Relaxed surfaces of Rb2SiCdTe4 (C2)

Miller indices refer to the conventional cell with roughly a = 7.7 Å, b = 12.6 Å, c = 6.9 Å, beta = 117.5°. A slab's termination, or an adsorbate's site, needn't be the most stable one. Unless it was free, the lattice is the bulk crystal's, which may come from another functional.

A (110) slab (3 Cd, 6 Rb, 3 Si and 12 Te atoms), relaxed in r2SCAN+rVV10 with the first 10 atoms held:
24
Lattice="6.9134 0 0 1.9962 7.081 0 0 0 33.0247" pbc="T T F"
Rb 3.457 3.863 12.582
Rb 6.913 6.556 14.196
Te 6.357 2.876 14.569
Te 3.367 5.389 16.072
Cd 1.461 3.313 16.498
Si 4.917 3.446 16.578
Te 3.477 1.405 17.021
Te 6.467 3.914 18.53
Rb 6.378 0.118 18.828
Rb 2.921 2.81 20.443
Te 3.261 6.341 8.242
Rb 1.727 2.905 8.321
Te 5.221 1.885 9.681
Cd 5.324 6.861 10.089
Si 8.759 7.034 10.236
Te 7.333 5.047 10.892
Te 1.447 0.572 12.102
Te 4.427 6.189 20.891
Te 6.39 1.736 22.153
Cd 6.461 6.815 22.782
Si 2.974 6.89 22.851
Te 1.528 4.874 23.351
Te 2.537 0.441 24.739
Rb 4.751 3.76 24.698

A (100) slab (3 Cd, 6 Rb, 3 Si and 12 Te atoms), relaxed in r2SCAN+rVV10:
24
Lattice="6.9134 0 0 0 12.1457 0 0 0 26.0498" pbc="T T F"
Te 5.439 1.617 8.05
Te 1.406 10.739 8.013
Cd 3.455 0.021 9.246
Si 6.91 0.124 9.436
Rb 3.28 4.207 9.513
Rb 6.784 7.901 9.702
Te 1.562 1.466 10.922
Te 5.401 10.863 10.913
Te 6.342 4.653 11.551
Te 3.341 7.532 11.567
Rb 4.917 1.581 13.025
Cd 1.461 5.934 13.025
Si 4.917 6.158 13.025
Rb 1.461 10.606 13.025
Te 3.492 4.653 14.499
Te 6.493 7.532 14.483
Te 1.359 1.466 15.128
Te 4.434 10.863 15.137
Rb 3.051 7.901 16.348
Rb 6.555 4.207 16.536
Si 2.924 0.124 16.614
Cd 6.379 0.021 16.804
Te 4.396 1.617 18
Te 1.515 10.739 18.037
